Relaxed surfaces of Ti3NbC2 (R-3m)

Miller indices refer to the conventional cell with roughly a = 6.2 Å, c = 14.5 Å. A slab's termination, or an adsorbate's site, needn't be the most stable one. Unless it was free, the lattice is the bulk crystal's, which may come from another functional.

A (0001) slab (12 C, 6 Nb and 18 Ti atoms), relaxed in r2SCAN:
36
Lattice="6.1967 0 0 -3.0983 5.3665 0 0 0 26.8395" pbc="T T F"
Nb 0 0 7.445
Ti -1.546 2.685 7.467
Ti 1.546 2.685 7.467
Ti 0 5.362 7.467
C 0 3.578 8.522
C 1.548 0.894 8.551
C 4.648 0.894 8.551
C 3.098 3.579 8.551
Ti 0 1.807 9.738
Ti -1.533 4.463 9.738
Ti 1.533 4.463 9.738
Nb 3.098 1.789 9.785
Nb 0 3.578 12.235
Ti 1.556 0.898 12.276
Ti 4.64 0.898 12.276
Ti 3.098 3.57 12.276
C 0 1.789 13.42
C 3.098 1.789 13.42
C -1.549 4.472 13.42
C 1.549 4.472 13.42
Nb 0 0 14.604
Ti 3.098 0.008 14.563
Ti 1.556 2.679 14.563
Ti 4.64 2.679 14.563
Ti 0 1.771 17.102
Nb 3.098 1.789 17.055
Ti -1.565 4.481 17.102
Ti 1.565 4.481 17.102
C 0 0 18.317
C -1.548 2.684 18.288
C 1.548 2.684 18.288
C 0 5.366 18.288
Ti 1.546 0.892 19.373
Ti 4.651 0.892 19.373
Nb 0 3.578 19.395
Ti 3.098 3.582 19.373

A (01-12) slab (12 C, 6 Nb and 18 Ti atoms), relaxed in r2SCAN with the first 12 atoms held:
36
Lattice="6.0266 0 0 0 6.1967 0 0 0 25.6652" pbc="T T F"
C 3.186 0 11.747
Ti 1.74 1.557 11.709
C 3.186 3.098 11.747
Ti 1.74 4.639 11.709
Ti 4.632 1.557 11.786
Ti 4.632 4.639 11.786
Nb 3.298 0 13.887
C 4.779 1.549 13.906
Nb 0.233 3.098 13.926
Ti 3.324 3.098 13.856
C 4.779 4.648 13.906
Ti 0.207 0 13.957
C 0.078 0 7.347
C 0.074 3.098 7.321
Ti 1.47 1.554 7.524
Ti 1.47 4.643 7.524
Ti 4.689 1.549 7.593
Ti 4.689 4.647 7.593
Ti 0.127 0 9.541
Nb 3.072 0 9.598
C 1.585 1.546 9.614
Nb 0.087 3.098 9.583
Ti 3.039 3.098 9.617
C 1.585 4.65 9.614
C 0.34 0 16.041
Ti 4.928 1.541 16.034
C 0.355 3.098 16.04
Ti 4.928 4.656 16.034
Ti 1.81 1.523 16.099
Ti 1.81 4.674 16.099
Nb 3.315 0 17.982
Ti 0.44 0 18.13
Nb 0.432 3.098 18.124
Ti 3.287 3.098 18.064
C 1.872 1.549 18.317
C 1.872 4.648 18.317

A (01-15) slab (16 C, 8 Nb and 24 Ti atoms), relaxed in r2SCAN with the first 20 atoms held:
48
Lattice="6.1967 0 0 3.0983 10.1744 0 0 0 24.9229" pbc="T T F"
C 4.648 8.555 10.559
C 7.746 8.555 10.559
Ti 6.197 9.893 11.131
Nb 3.098 9.903 11.17
Ti 1.557 4.87 11.259
Ti 4.639 4.87 11.259
C 3.098 6.196 11.838
C 6.197 6.196 11.838
Ti 4.639 7.522 12.417
Ti 7.754 7.522 12.417
Nb 3.098 2.488 12.506
Ti 6.197 2.499 12.545
C 1.549 3.837 13.117
C 4.648 3.837 13.117
Ti 3.098 5.176 13.689
Nb 6.197 5.186 13.728
Ti 1.541 0.152 13.817
Ti 4.656 0.152 13.817
C 3.098 1.478 14.396
C 6.197 1.478 14.396
Ti 3.098 1.803 7.492
Nb 6.197 1.783 7.496
C 1.545 3.128 7.926
C 4.651 3.128 7.926
Ti 6.197 4.33 8.728
Ti 4.661 9.579 8.724
Ti 7.733 9.579 8.724
Nb 3.098 4.3 8.824
C 3.098 0.693 9.238
C 6.197 0.707 9.262
Ti 1.574 2.072 9.895
Ti 4.622 2.072 9.895
Ti 3.098 7.177 10.007
Nb 6.197 7.186 9.977
Ti 1.542 2.826 14.952
Ti 4.654 2.826 14.952
Nb 3.098 7.927 15.018
Ti 6.197 7.944 15.068
C 4.649 9.316 15.694
C 7.744 9.316 15.694
Nb 3.098 0.463 16.246
Ti 6.197 0.461 16.215
Ti 4.645 5.72 16.225
Ti 7.748 5.72 16.225
C 6.197 6.936 17.022
C 3.098 6.923 17.056
Ti 4.649 8.218 17.462
Ti 7.744 8.218 17.462
